Relaxed structures from a DFT study of these cases:
- rutile TiO2 with 2 Lu for Ti and 1 O vacancy in 16 formula units; lowest arrangement found, stress-free
- anatase TiO2 with 2 Lu for Ti and 1 O vacancy in 16 formula units; lowest arrangement found, stress-free
- α-PbO2-type TiO2 with 2 Lu for Ti and 1 O vacancy in 16 formula units; lowest arrangement found, stress-free
- brookite TiO2 with 2 Lu for Ti and 1 O vacancy in 16 formula units; lowest arrangement found, stress-free

They can include metastable forms, forms that only their symmetry keeps from distorting, and reference structures, such as a clean host or a free molecule. Many lattices were held, and may come from another functional. Learned potentials proposed many of the starting structures, and made any amorphous part.

A crystal, started in the rutile structure (Lu2Ti14O31), loosely relaxed in PBEsol with the lattice free:
{"group": "C2", "cell": {"a": 12.045, "b": 13.425, "c": 8.801, "beta": 133.06}, "sites": [["Lu", "2a", 0, 0.5035, 0], ["Lu", "2b", 0, 0.255, 0.5], ["O", "2a", 0, 0.1492, 0], ["O", "2a", 0, 0.3408, 0], ["O", "2a", 0, 0.6641, 0], ["O", "2a", 0, 0.851, 0], ["O", "2b", 0, 0.0937, 0.5], ["O", "2b", 0, 0.4157, 0.5], ["O", "2b", 0, 0.9069, 0.5], ["O", "4c", 0.0212, 0.7478, 0.306], ["O", "4c", 0.026, 0.0006, 0.8049], ["O", "4c", 0.0343, 0.5093, 0.7858], ["O", "4c", 0.0435, 0.2457, 0.3001], ["O", "4c", 0.2138, 0.7429, 0.6933], ["O", "4c", 0.2253, 0.0043, 0.2048], ["O", "4c", 0.24, 0.3446, 0.9842], ["O", "4c", 0.2419, 0.1547, 0.986], ["O", "4c", 0.242, 0.2528, 0.6978], ["O", "4c", 0.2422, 0.5, 0.2014], ["O", "4c", 0.2434, 0.5906, 0.4903], ["O", "4c", 0.2483, 0.8993, 0.5133], ["Ti", "2a", 0, 0.0154, 0], ["Ti", "2b", 0, 0.7746, 0.5], ["Ti", "4c", 0.1214, 0.7593, 0.0047], ["Ti", "4c", 0.1239, 0.0072, 0.504], ["Ti", "4c", 0.1259, 0.2571, 0.9955], ["Ti", "4c", 0.1401, 0.4792, 0.4989], ["Ti", "4c", 0.2437, 0.735, 0.5014], ["Ti", "4c", 0.2479, 0.0167, 0.0045]]}

A crystal, started in the rutile structure (2 Lu, 31 O and 14 Ti atoms), loosely relaxed in PBEsol with the lattice free:
47
Lattice="4.7269 4.7282 6.0223 4.7395 4.7359 -6.038 -4.5442 4.5531 -6.0283" pbc="T T T"
O 1.136 8.422 -10.796
Lu 0.26 9.328 -9.051
Ti 2.498 7.079 -7.621
Ti 2.379 11.463 -7.356
O 1.053 8.332 -7.313
O 3.46 12.476 -6.052
Ti 0.11 4.665 -6.027
O 1.5 6.053 -6.003
O 3.313 7.859 -6.045
O 1.664 10.64 -5.949
O 3.816 5.619 -4.735
Ti 2.415 6.93 -4.659
O -0.805 5.612 -4.557
O 0.979 3.757 -4.55
Ti 2.645 11.695 -4.495
O 1.001 8.347 -4.432
O 5.863 8.479 -4.342
O 3.901 10.288 -4.336
Ti 0.24 4.832 -3.071
O -1.445 3.249 -2.99
O 3.261 3.262 -3.028
O 1.629 6.053 -3.049
O 6.316 6.315 -3.022
O 3.464 7.892 -3.001
Ti 4.747 9.243 -2.971
Ti 0.422 9.508 -3.022
O 6.239 10.934 -3.049
O 1.017 3.74 -1.714
O -0.786 5.713 -1.709
Ti 2.425 2.471 -1.551
O 1.04 8.375 -1.6
O 5.792 8.489 -1.48
O 3.946 10.28 -1.501
Ti 2.564 7.086 -1.398
O 3.857 5.66 -1.308
O 1.349 1.482 -0.119
Ti 9.337 9.341 -0.095
O 3.175 3.276 0.025
Lu 0.107 4.662 -0.007
O 1.639 6.185 -0.007
O 3.434 8.001 -0.044
Ti 4.6 4.608 0.067
Ti 2.154 2.182 1.307
O 3.829 5.599 1.58
Ti 2.398 6.986 1.566
O 6.213 6.221 3.01
O 3.771 5.532 4.415

A crystal, started in the rutile structure (2 Lu, 31 O and 14 Ti atoms), relaxed in PBEsol with the lattice free:
47
Lattice="4.5423 4.5412 6.0368 4.5154 4.5547 -6.0265 -4.7483 4.7609 -6.0474" pbc="T T T"
O 0.646 8.461 -10.539
Lu 2.232 6.776 -7.606
O 0.764 8.446 -7.643
Ti -0.002 9.099 -6.201
O -3.355 6.14 -6.053
Ti 4.43 4.599 -5.97
Ti 4.351 9.217 -6.036
O 3.078 7.789 -5.886
O 1.196 6.05 -5.848
O 2.968 12.473 -5.818
O 3.494 10.079 -4.56
O 0.839 3.749 -4.502
O 3.568 5.484 -4.517
O -1.048 5.566 -4.51
Ti 2.107 6.981 -4.504
O 5.334 8.258 -4.534
O 0.727 8.393 -4.529
O -1.398 3.171 -3.279
O 5.805 10.538 -3.3
Ti -0.211 4.701 -3.159
O 5.832 5.949 -3.179
Ti 4.431 4.685 -3.051
Ti 4.348 9.303 -3.073
O 3.113 3.185 -2.972
O 1.293 6.013 -2.96
O 3.034 7.811 -2.96
O 1.134 10.631 -2.98
Ti 0.078 9.007 -2.809
Ti 2.12 2.393 -1.497
O 0.796 3.637 -1.478
O -1.003 5.426 -1.528
O 3.687 5.452 -1.475
Ti 2.275 6.762 -1.499
Lu 6.778 6.849 -1.485
O 5.336 8.472 -1.509
O 3.529 10.187 -1.542
O 0.757 8.223 -1.372
Ti 4.36 9.284 -0.135
O 3.176 3.235 -0.013
O 1.351 5.974 -0.008
O 3.078 7.787 -0.03
O 5.73 5.907 0.217
Ti 1.936 7.183 1.422
Ti 2.163 2.422 1.47
Ti 6.635 6.947 1.587
O 3.244 3.253 2.825
O 3.738 5.226 4.51

A crystal, started in the rutile structure (2 Lu, 31 O and 14 Ti atoms), relaxed in r2SCAN+rVV10 with the lattice free:
47
Lattice="4.538 4.5394 6.0551 4.5138 4.5513 -6.0456 -4.7294 4.743 -6.0645" pbc="T T T"
O 0.667 8.436 -10.574
O 0.775 8.435 -7.66
Lu 2.249 6.776 -7.631
Ti -0.175 4.739 -6.17
Ti 0.009 9.081 -6.211
O -3.337 6.121 -6.072
Ti 4.433 4.59 -5.993
Ti 4.351 9.207 -6.043
O 1.204 6.044 -5.878
O 3.085 7.781 -5.903
O 2.986 12.447 -5.845
O 3.493 10.076 -4.572
O 0.854 3.748 -4.523
O 3.566 5.477 -4.532
O -1.038 5.555 -4.521
Ti 2.125 6.952 -4.52
O 5.33 8.246 -4.547
O 0.738 8.373 -4.544
O -1.377 3.155 -3.294
O 5.809 10.522 -3.3
Ti -0.19 4.685 -3.155
O 5.828 5.942 -3.189
Ti 4.434 4.673 -3.058
Ti 4.354 9.286 -3.066
O 3.116 3.18 -2.985
O 1.298 6.006 -2.972
O 3.035 7.804 -2.974
O 1.144 10.612 -2.993
Ti 0.089 8.992 -2.826
Ti 2.124 2.386 -1.503
O 0.796 3.631 -1.496
O -0.997 5.411 -1.531
O 3.683 5.451 -1.493
Ti 2.281 6.76 -1.499
Lu 6.765 6.847 -1.493
O 5.327 8.465 -1.517
O 3.528 10.177 -1.539
O 0.769 8.205 -1.384
O 3.166 3.24 -0.013
O 1.364 5.956 -0.007
O 3.085 7.773 -0.029
O 5.713 5.911 0.216
Ti 1.949 7.156 1.431
Ti 2.165 2.411 1.476
Ti 6.645 6.932 1.587
O 3.235 3.261 2.835
O 3.736 5.223 4.53

A crystal, started in the rutile structure (2 Lu, 31 O and 14 Ti atoms), relaxed in LDA with the lattice free:
47
Lattice="4.5016 4.5095 5.9933 4.481 4.5176 -5.9837 -4.6775 4.694 -5.9998" pbc="T T T"
O 0.686 8.382 -10.46
Lu 2.181 6.656 -7.55
O 0.787 8.351 -7.599
Ti 0.034 9.005 -6.156
Ti -0.176 4.692 -6.085
O -3.302 6.07 -6.013
Ti 4.326 9.12 -5.989
Ti 4.408 4.565 -5.931
O 3.065 7.704 -5.877
O 1.178 5.999 -5.777
O 2.985 12.354 -5.766
O 0.838 3.712 -4.477
O 3.542 5.447 -4.486
O -1.046 5.495 -4.472
Ti 2.132 6.912 -4.47
O 5.286 8.183 -4.503
O 0.759 8.323 -4.498
O 3.451 9.99 -4.528
O 5.753 10.441 -3.303
O -1.364 3.111 -3.225
O -1.45 7.926 -3.209
Ti -0.185 4.626 -3.104
O 5.78 5.915 -3.147
O 3.099 3.16 -2.959
Ti 4.405 4.644 -3.024
Ti 4.319 9.209 -3.04
O 1.154 10.523 -2.953
O 1.287 5.958 -2.943
O 3.023 7.74 -2.93
Ti 0.119 8.909 -2.79
Ti 2.13 2.366 -1.491
O 0.806 3.622 -1.486
O -0.979 5.382 -1.516
O 3.655 5.396 -1.459
Ti 2.249 6.686 -1.481
Lu 6.73 6.824 -1.479
O 5.322 8.446 -1.503
O 3.499 10.102 -1.52
O 0.787 8.136 -1.343
O 3.154 3.209 -0.014
O 1.349 5.911 0.001
O 3.087 7.698 -0.029
O 5.682 5.876 0.198
Ti 1.958 7.112 1.416
Ti 2.161 2.385 1.458
Ti 6.601 6.868 1.569
O 3.708 5.174 4.466

A crystal, started in the columbite structure (2 Lu, 31 O and 14 Ti atoms), loosely relaxed in PBEsol with the lattice free:
47
Lattice="4.6019 5.4402 -0.0637 4.6418 -5.473 -0.0759 0.1515 -0.0109 -9.8544" pbc="T T T"
O 3.517 -0.531 -9.677
O 8.339 -0.62 -9.561
O 3.544 2.138 -9.457
O 3.452 -3.41 -9.443
Ti 7.005 -1.88 -8.736
Ti 2.371 -1.72 -8.686
Ti 4.745 0.972 -8.726
Ti 4.506 -4.521 -8.415
O 5.785 -0.693 -7.99
O 5.998 -3.463 -7.93
O 5.981 2.071 -7.88
O 1.109 -0.611 -7.819
O 3.48 -2.111 -7.113
O 3.68 0.62 -7.128
O 8.241 0.612 -6.976
O 3.419 3.346 -7.033
Ti 4.747 -0.996 -6.33
Ti 2.404 1.63 -6.183
Ti 6.924 1.887 -6.188
Ti 4.63 4.429 -6.161
O 6.013 -2.177 -5.53
O 5.857 0.59 -5.469
O 5.906 3.317 -5.471
O 1.176 0.531 -5.206
O 3.828 -0.624 -4.809
O 3.448 2.021 -4.652
O 3.432 -3.38 -4.553
O 8.342 -0.755 -4.587
Ti 6.893 -1.875 -3.881
Ti 4.752 0.898 -3.872
Ti 4.572 -4.521 -3.725
Lu 2.362 -1.489 -3.585
O 5.847 -3.345 -3.134
O 5.8 -0.727 -2.966
O 5.867 2.076 -2.909
O 3.634 0.324 -2.459
O 1.059 -0.315 -2.285
O 3.365 3.168 -2.198
O 8.105 0.55 -2.112
O 3.467 -2.236 -1.931
Ti 4.674 -1.007 -1.326
Lu 2.285 1.459 -1.332
Ti 6.904 1.728 -1.335
Ti 4.354 4.31 -1.257
O 5.846 -2.203 -0.486
O 5.596 0.621 -0.51
O 5.787 3.367 -0.427

A crystal, started in the columbite structure (2 Lu, 31 O and 14 Ti atoms), loosely relaxed in PBEsol with the lattice free:
47
Lattice="4.6375 5.3947 0.1884 4.6813 -5.4308 0.0481 -0.2561 -0.1256 -9.8588" pbc="T T T"
O 3.202 2.049 -9.563
O 3.408 -0.763 -9.355
O 3.299 -3.524 -9.269
O 7.982 -0.853 -9.026
Ti 6.48 -1.914 -8.748
Ti 4.384 -4.799 -8.574
Ti 2.192 -1.867 -8.457
Ti 4.496 0.938 -8.527
O 5.866 -3.436 -7.717
O 5.457 -0.766 -7.721
O 0.836 -0.858 -7.571
O 5.743 1.898 -7.488
O 3.38 0.579 -7.026
O 3.226 -2.186 -6.851
O 8.108 0.37 -6.661
Ti 2.006 1.564 -6.168
Ti 4.483 -0.981 -6.03
Ti 6.951 1.585 -5.915
Ti 4.576 4.256 -5.693
O 5.664 -2.209 -5.29
O 0.899 0.461 -5.251
O 5.642 0.47 -5.296
O 3.343 2.547 -5.261
O 5.778 3.139 -4.845
O 3.416 -0.531 -4.506
O 3.271 -3.408 -4.42
O 8.125 -0.597 -4.232
Ti 6.721 -1.755 -3.681
Lu 4.518 1.345 -3.679
Ti 4.478 -4.505 -3.516
Ti 2.338 -1.726 -3.525
O 5.856 -3.408 -2.859
O 1.092 -0.582 -2.899
O 5.673 -0.596 -2.781
O 3.297 3.007 -2.444
O 5.917 2.242 -2.315
O 3.481 -2.108 -1.974
O 3.509 0.536 -1.911
O 8.208 0.524 -1.753
Ti 2.217 1.665 -1.263
Ti 4.577 -0.834 -1.185
Lu 4.585 4.053 -1.069
Ti 7.045 1.771 -0.9
O 5.952 -2.095 -0.465
O 1.092 0.563 -0.292
O 5.786 0.544 -0.213
O 6.115 3.181 0.086

A crystal, started in the columbite structure (2 Lu, 31 O and 14 Ti atoms), relaxed in PBEsol with the lattice free:
47
Lattice="4.574 5.4588 -0.0908 4.6633 -5.5324 -0.0545 0.1573 0.0325 -9.9447" pbc="T T T"
O 8.209 -0.622 -9.65
O 3.628 -0.632 -9.569
O 3.552 -3.364 -9.486
O 3.393 2.12 -9.528
Ti 4.575 0.954 -8.767
Ti 4.765 -4.479 -8.733
Ti 2.432 -1.794 -8.75
Ti 6.931 -1.833 -8.738
O 5.936 2.073 -7.974
O 6.035 -3.386 -7.933
O 5.779 -0.664 -7.889
O 1.194 -0.625 -7.927
O 8.326 0.622 -7.196
O 3.474 -2.11 -7.1
O 3.671 0.665 -7.058
O 3.454 3.43 -7.13
Ti 6.946 1.676 -6.492
Ti 4.809 4.492 -6.378
Ti 4.748 -1.006 -6.287
Ti 2.487 1.841 -6.239
O 6.046 3.348 -5.585
O 5.939 -2.152 -5.541
O 5.835 0.603 -5.383
O 1.299 0.651 -5.392
O 8.623 -0.68 -4.797
O 3.521 -3.427 -4.704
O 3.745 -0.676 -4.6
O 3.461 2.112 -4.645
Ti 4.794 -4.52 -3.976
Ti 2.644 -2.027 -3.94
Lu 7.064 -1.625 -3.752
Ti 4.647 0.982 -3.785
O 5.813 2.324 -3.182
O 5.941 -3.478 -2.951
O 5.748 -0.303 -2.673
O 8.516 0.251 -2.479
O 3.443 -2.074 -2.235
O 3.451 0.632 -2.179
O 3.38 3.276 -1.913
Lu 6.934 1.558 -1.478
Ti 2.279 1.751 -1.289
Ti 4.617 -0.899 -1.229
Ti 4.463 4.48 -1.056
O 5.819 -2.109 -0.458
O 5.848 3.37 -0.514
O 0.975 0.659 -0.402
O 5.462 0.595 -0.316

A crystal, started in the columbite structure (2 Lu, 31 O and 14 Ti atoms), loosely relaxed in r2SCAN+rVV10 with the lattice free:
47
Lattice="4.579 5.4655 -0.0848 4.6533 -5.5267 -0.0592 0.1556 0.0232 -9.9551" pbc="T T T"
O 8.197 -0.608 -9.67
O 3.619 -0.628 -9.579
O 3.552 -3.36 -9.498
O 3.402 2.127 -9.54
Ti 2.434 -1.796 -8.759
Ti 6.93 -1.824 -8.753
Ti 4.582 0.957 -8.775
Ti 4.763 -4.481 -8.745
O 5.935 2.075 -7.973
O 6.026 -3.381 -7.946
O 5.778 -0.659 -7.896
O 1.191 -0.627 -7.933
O 8.324 0.626 -7.199
O 3.472 -2.116 -7.11
O 3.668 0.657 -7.069
O 3.458 3.424 -7.136
Ti 6.943 1.676 -6.487
Ti 4.807 4.491 -6.379
Ti 4.739 -1.008 -6.297
Ti 2.483 1.832 -6.245
O 6.041 3.34 -5.585
O 5.924 -2.164 -5.55
O 1.308 0.638 -5.39
O 5.842 0.589 -5.38
O 8.616 -0.67 -4.801
O 3.51 -3.424 -4.702
O 3.468 2.112 -4.657
O 3.736 -0.677 -4.608
Ti 4.789 -4.515 -3.98
Ti 2.633 -2.018 -3.94
Lu 7.051 -1.615 -3.771
Ti 4.645 0.99 -3.785
O 5.807 2.33 -3.171
O 5.928 -3.467 -2.957
O 5.738 -0.309 -2.678
O 8.514 0.267 -2.48
O 3.438 -2.077 -2.238
O 3.442 0.631 -2.18
O 3.383 3.281 -1.924
Lu 6.937 1.564 -1.466
Ti 2.273 1.759 -1.286
Ti 4.606 -0.896 -1.236
Ti 4.464 4.477 -1.06
O 5.811 -2.105 -0.459
O 5.845 3.378 -0.502
O 0.98 0.659 -0.4
O 5.46 0.597 -0.317

A crystal, started in the columbite structure (2 Lu, 31 O and 14 Ti atoms), loosely relaxed in LDA with the lattice free:
47
Lattice="4.545 5.4015 -0.0929 4.6202 -5.4629 -0.0542 0.1593 0.0349 -9.8667" pbc="T T T"
O 8.142 -0.598 -9.588
O 3.603 -0.616 -9.498
O 3.368 2.11 -9.452
O 3.518 -3.319 -9.413
Ti 4.734 -4.431 -8.662
Ti 2.42 -1.788 -8.688
Ti 6.884 -1.797 -8.682
Ti 4.548 0.947 -8.689
O 5.985 -3.335 -7.871
O 1.183 -0.61 -7.877
O 5.892 2.067 -7.912
O 5.734 -0.636 -7.823
O 8.27 0.621 -7.14
O 3.432 3.394 -7.084
O 3.445 -2.084 -7.043
O 3.649 0.659 -6.995
Ti 6.892 1.661 -6.434
Ti 4.78 4.451 -6.34
Ti 4.701 -0.977 -6.238
Ti 2.464 1.84 -6.187
O 5.891 -2.129 -5.497
O 6.007 3.308 -5.548
O 1.3 0.633 -5.351
O 5.797 0.595 -5.325
O 8.551 -0.657 -4.773
O 3.486 -3.379 -4.673
O 3.716 -0.654 -4.559
O 3.437 2.106 -4.606
Ti 4.76 -4.456 -3.954
Ti 2.61 -1.993 -3.904
Lu 7.005 -1.581 -3.727
Ti 4.604 0.98 -3.744
O 5.765 2.327 -3.153
O 5.892 -3.421 -2.931
O 5.717 -0.271 -2.637
O 8.458 0.252 -2.473
O 3.426 -2.059 -2.216
O 3.426 0.62 -2.162
O 3.356 3.236 -1.905
Lu 6.885 1.533 -1.476
Ti 2.253 1.743 -1.273
Ti 4.568 -0.88 -1.219
Ti 4.441 4.428 -1.061
O 5.773 -2.091 -0.463
O 5.813 3.327 -0.523
O 0.967 0.648 -0.402
O 5.426 0.593 -0.304

A crystal, started in the brookite structure (2 Lu, 31 O and 14 Ti atoms), loosely relaxed in PBEsol with the lattice free:
47
Lattice="0.0011 5.5394 5.2266 0.049 5.4677 -5.1506 -9.3858 -0.0423 0.0429" pbc="T T T"
Ti -1.043 4.879 -4.481
O -9.209 6.237 -4.229
O -4.619 6.36 -3.551
Ti -5.836 5.06 -3.25
O -2.134 4.782 -3.026
O -2.456 7.773 -2.802
O -6.88 3.271 -2.394
O -7.248 6.064 -2.368
Ti -1.026 8.816 -1.976
Lu -1.314 3.182 -1.835
Lu -3.354 6.026 -1.796
O -9.122 1.788 -1.667
O -4.932 4.629 -1.643
O -9.257 7.395 -1.583
O -4.604 1.936 -0.923
O -0.15 4.767 -0.92
Ti -5.91 3.239 -0.761
O -4.535 7.545 -0.758
Ti -8.207 5.928 -0.63
Ti -5.982 8.719 -0.454
O -2.15 9.126 -0.306
O -2.391 0.849 -0.237
O -2.37 3.662 -0.054
O -2.411 6.391 0.089
O -7.224 2.092 0.239
O -6.906 4.829 0.224
O -6.779 10.366 0.235
O -7.138 7.566 0.266
Ti -3.324 8.068 0.59
Ti -3.491 2.354 0.735
Ti -1.236 5.12 0.764
O -4.869 3.591 0.943
O -9.189 6.292 1.002
O -4.79 9.168 1.022
O -0.086 3.567 1.595
O -0.023 9.039 1.553
Ti -8.226 2.05 1.821
Ti -6.119 4.644 1.989
Ti -8.139 7.7 1.99
O -2.901 7.557 2.361
O -2.041 5.058 2.465
O -7.149 6.05 2.781
O -6.874 3.275 2.886
O -4.762 4.936 3.243
Ti -3.354 6.108 3.469
O -9.378 4.658 4.233
Ti -8.112 5.989 4.442

A crystal, started in the brookite structure (2 Lu, 31 O and 14 Ti atoms), loosely relaxed in PBEsol with the lattice free:
47
Lattice="0.0163 5.4958 5.1879 0.0603 5.5424 -5.2372 -9.3166 -0.0647 0.0394" pbc="T T T"
Ti -1.021 4.97 -4.544
O -9.13 6.265 -4.254
O -4.49 6.426 -3.639
Ti -5.793 5.1 -3.414
O -2.129 5.009 -2.953
O -2.417 7.734 -2.811
O -6.838 3.454 -2.715
O -7.101 6.098 -2.417
Ti -1.03 8.841 -2.076
Ti -3.396 6.09 -2.043
Lu -1.358 3.259 -1.924
O -4.667 4.77 -1.836
O -9.061 1.855 -1.668
O -9.155 7.407 -1.659
O -4.493 7.479 -1.005
O -4.313 1.943 -0.946
O -0.06 4.739 -0.946
Lu -5.906 3.294 -0.821
Ti -8.138 5.975 -0.687
Ti -5.892 8.699 -0.59
O -2.072 9.022 -0.352
O -2.492 6.176 -0.269
O -2.326 0.686 -0.206
O -2.179 3.51 0.006
O -6.643 10.402 0.058
O -7.099 7.607 0.156
O -7.186 1.974 0.296
O -6.816 4.958 0.272
Ti -3.258 7.908 0.405
Ti -3.43 2.343 0.725
Ti -1.204 5.08 0.691
O -4.68 9.094 0.844
O -9.176 6.321 0.923
O -4.73 3.613 1.013
O -0.077 9.05 1.492
O -0.032 3.556 1.614
Ti -8.141 2.027 1.872
Ti -8.059 7.723 1.908
Ti -6.024 4.668 1.996
O -2.776 7.447 2.152
O -1.998 4.966 2.392
O -7.04 6.13 2.777
O -6.81 3.285 2.857
O -4.684 4.913 3.276
Ti -3.273 6.058 3.441
O -0.008 4.689 4.208
Ti -8.071 6.002 4.417

A crystal, started in the brookite structure (2 Lu, 31 O and 14 Ti atoms), loosely relaxed in PBEsol with the lattice free:
47
Lattice="-0.1255 5.524 5.1896 -0.0377 5.5392 -5.2055 -9.4138 0.1378 0.079" pbc="T T T"
Ti -1.223 4.876 -4.46
O -9.368 6.434 -4.129
O -4.431 6.419 -3.457
Lu -6.055 5.133 -3.349
O -2.175 4.872 -2.822
O -2.459 7.68 -2.79
O -7.022 3.488 -2.287
O -7.249 6.597 -2.175
Ti -1.276 3.27 -1.88
Ti -1.273 8.782 -1.89
Ti -3.527 5.993 -1.81
O -9.406 2.083 -1.603
O -4.834 4.77 -1.519
O -9.366 7.666 -1.498
O -0.114 4.728 -0.97
O -4.465 7.428 -0.948
Lu -6.109 8.745 -0.892
Ti -6.172 3.549 -0.678
Ti -8.304 6.292 -0.631
O -2.594 0.566 -0.301
O -4.718 2.543 -0.214
O -2.098 3.321 -0.201
O -2.497 6.065 -0.165
O -2.246 8.903 -0.194
O -7.206 10.512 -0.007
O -7.393 2.274 0.233
O -6.842 5.049 0.232
O -7.395 7.652 0.429
Ti -1.253 4.958 0.594
Ti -3.27 1.953 0.701
Ti -3.656 7.876 0.681
O -4.883 9.134 0.911
O -9.427 6.435 1.07
O -4.66 6.411 1.596
O -0.254 9.105 1.598
O -0.172 3.561 1.684
Ti -8.277 2.407 1.913
Ti -6.201 5.395 2.045
Ti -8.469 7.852 1.969
O -2.289 4.808 2.313
O -6.938 3.657 2.422
O -2.698 7.664 2.465
O -7.398 6.398 2.921
Ti -3.441 5.933 3.059
O -4.951 4.888 3.431
O -0.326 4.773 4.2
Ti -8.408 6.166 4.633

A crystal, started in the brookite structure (2 Lu, 31 O and 14 Ti atoms), loosely relaxed in PBEsol with the lattice free:
47
Lattice="-0.082 5.5274 5.1832 -0.0502 5.5579 -5.2156 -9.3542 0.1114 0.0286" pbc="T T T"
Lu -1.388 4.984 -4.46
O -9.234 6.568 -4.282
O -4.569 6.411 -3.608
Ti -5.99 5.215 -3.381
O -2.546 7.631 -2.869
O -7.146 6.437 -2.684
O -2.379 4.83 -2.581
O -7.008 3.639 -2.456
Ti -1.231 8.806 -1.989
Ti -3.52 6.072 -1.911
Ti -1.293 3.218 -1.807
O -9.32 7.661 -1.771
O -4.98 4.908 -1.673
O -9.355 2.015 -1.625
O -0.275 4.651 -0.97
O -4.732 7.58 -0.974
Ti -6.116 3.541 -0.848
Lu -8.076 6.194 -0.79
Ti -5.975 8.94 -0.693
O -4.708 2.472 -0.524
O -2.653 0.699 -0.413
O -2.314 8.821 -0.343
O -2.655 6.153 -0.199
O -2.21 3.363 -0.135
O -7.312 2.384 0.104
O -6.941 10.632 0.102
O -7.288 7.93 0.254
O -6.663 4.907 0.356
Ti -3.354 2.025 0.605
Ti -1.267 5.043 0.564
Ti -3.63 7.855 0.607
O -4.871 9.228 0.888
O -9.377 6.484 0.982
O -0.144 3.651 1.59
O -4.685 6.395 1.602
O -0.291 9.068 1.719
Ti -8.168 2.461 1.767
Ti -8.399 7.886 1.862
Ti -6.136 5.275 2.126
O -2.271 4.827 2.29
O -2.694 7.682 2.348
O -6.846 3.552 2.773
O -7.298 6.43 2.838
Ti -3.438 5.975 2.994
O -4.862 4.833 3.507
O -0.153 4.705 4.142
Ti -8.326 6.154 4.562

A crystal, started in the brookite structure (2 Lu, 31 O and 14 Ti atoms), loosely relaxed in PBEsol with the lattice free:
47
Lattice="0.0982 5.467 5.2092 -0.024 5.5356 -5.2818 -9.3152 -0.0625 -0.109" pbc="T T T"
Ti -1.329 4.91 -4.641
O -0.008 6.312 -4.375
O -4.574 6.308 -3.65
Ti -5.871 4.969 -3.314
O -2.174 4.864 -2.88
O -2.54 7.634 -2.949
O -7.142 6.211 -2.568
O -6.826 3.409 -2.466
Ti -3.464 6.008 -2.027
O -9.23 1.923 -1.925
Ti -1.136 3.405 -1.927
Ti -1.183 8.707 -1.911
O -4.729 4.659 -1.736
O 0.029 7.311 -1.721
O -4.617 1.821 -1.018
O -0.036 4.659 -1.048
O -4.529 7.458 -1.049
Ti -8.164 5.989 -0.859
Ti -5.881 3.201 -0.826
Ti -5.875 8.712 -0.619
O -2.573 6.144 -0.389
O -2.159 3.213 -0.347
O -2.56 0.564 -0.191
O -2.146 8.798 -0.199
O -7.181 7.641 -0.061
O -6.768 4.879 0.002
O -7.166 2.155 0.147
O -6.592 10.315 0.226
Ti -3.436 7.635 0.534
Ti -3.476 2.141 0.713
O -9.081 6.34 0.747
O -4.726 3.529 0.819
Lu -1.282 4.912 0.773
O -4.678 8.961 0.916
Ti -5.826 5.011 1.594
O -0.022 9.136 1.554
Ti -8.292 1.882 1.665
O -4.358 6.163 1.704
Ti -8.107 7.718 1.71
O -0.034 3.477 1.793
O -2.312 7.561 2.252
O -6.957 6.274 2.35
O -2.275 4.745 2.667
O -6.29 3.891 3.017
Ti -3.143 6.284 3.206
Lu -7.876 5.823 4.201
O -0.15 4.499 4.28

A crystal, started in the brookite structure (2 Lu, 31 O and 14 Ti atoms), relaxed in PBEsol with the lattice free:
47
Lattice="0.0202 5.5561 5.2252 0.0662 5.5085 -5.1747 -9.3634 -0.073 0.0414" pbc="T T T"
Ti -1.064 5.027 -4.54
O -9.154 6.217 -4.275
O -4.612 6.331 -3.58
Ti -5.795 4.988 -3.226
O -1.973 4.809 -2.884
O -2.437 7.755 -2.837
O -6.849 3.194 -2.439
O -7.149 5.976 -2.253
Ti -1.089 8.829 -1.956
Ti -1.128 3.409 -1.85
Lu -3.346 6.016 -1.8
O -4.887 4.583 -1.655
O -9.275 1.868 -1.626
O -9.24 7.39 -1.517
O -4.501 1.925 -0.952
O -0.106 4.719 -0.937
Ti -5.91 3.163 -0.795
O -4.494 7.548 -0.775
Ti -8.214 5.997 -0.673
Ti -5.97 8.619 -0.364
O -2.198 3.488 -0.254
O -2.481 0.654 -0.182
O -2.128 9.026 -0.242
O -7.097 1.935 -0.023
O -2.469 6.281 0.129
O -6.93 4.704 0.238
O -6.75 10.318 0.234
O -7.147 7.444 0.309
Ti -3.272 7.976 0.624
Ti -3.503 2.262 0.716
Ti -1.212 5.041 0.797
O -4.812 3.515 0.951
O -9.235 6.248 1.007
O -4.734 9.113 1.05
O -0.013 9.084 1.612
O -0.184 3.66 1.67
Ti -6.012 4.867 1.833
Lu -7.977 2.2 1.877
Ti -8.213 7.676 2.03
O -4.601 5.955 2.14
O -2.486 7.775 2.429
O -2.109 4.991 2.499
O -7.273 5.975 2.795
O -6.5 3.463 3.006
Ti -3.206 6.351 3.289
O -0.055 4.679 4.242
Ti -8.08 5.926 4.499

A crystal, started in the brookite structure (2 Lu, 31 O and 14 Ti atoms), loosely relaxed in r2SCAN+rVV10 with the lattice free:
47
Lattice="0.0158 5.5517 5.232 0.0546 5.4986 -5.1757 -9.3583 -0.0593 0.0348" pbc="T T T"
Ti -1.078 5.018 -4.536
O -9.166 6.224 -4.28
O -4.625 6.334 -3.577
Ti -5.812 4.988 -3.23
O -1.985 4.8 -2.88
O -2.449 7.741 -2.835
O -6.851 3.206 -2.449
O -7.15 5.989 -2.257
Ti -1.128 3.399 -1.85
Ti -1.106 8.813 -1.937
Lu -3.354 6.001 -1.795
O -4.891 4.575 -1.661
O -9.275 1.868 -1.636
O -9.254 7.385 -1.52
O -4.515 1.905 -0.951
O -0.108 4.703 -0.927
Ti -5.905 3.16 -0.804
O -4.51 7.531 -0.769
Ti -8.217 5.999 -0.676
Ti -5.974 8.623 -0.375
O -2.482 0.657 -0.185
O -2.204 3.486 -0.25
O -2.143 9.002 -0.223
O -7.1 1.945 -0.022
O -2.469 6.269 0.125
O -6.938 4.706 0.241
O -6.764 10.317 0.238
O -7.154 7.451 0.302
Ti -3.295 7.95 0.642
Ti -3.504 2.258 0.724
Ti -1.223 5.029 0.804
O -4.803 3.532 0.938
O -9.241 6.256 1.006
O -4.739 9.118 1.044
O -0.02 9.079 1.628
O -0.188 3.665 1.687
Ti -5.997 4.894 1.815
Lu -7.974 2.225 1.872
Ti -8.215 7.674 2.023
O -4.599 6.019 2.076
O -2.485 7.76 2.442
O -2.138 4.973 2.506
O -7.262 5.99 2.797
O -6.483 3.486 2.999
Ti -3.219 6.341 3.29
O -0.06 4.673 4.25
Ti -8.082 5.938 4.499
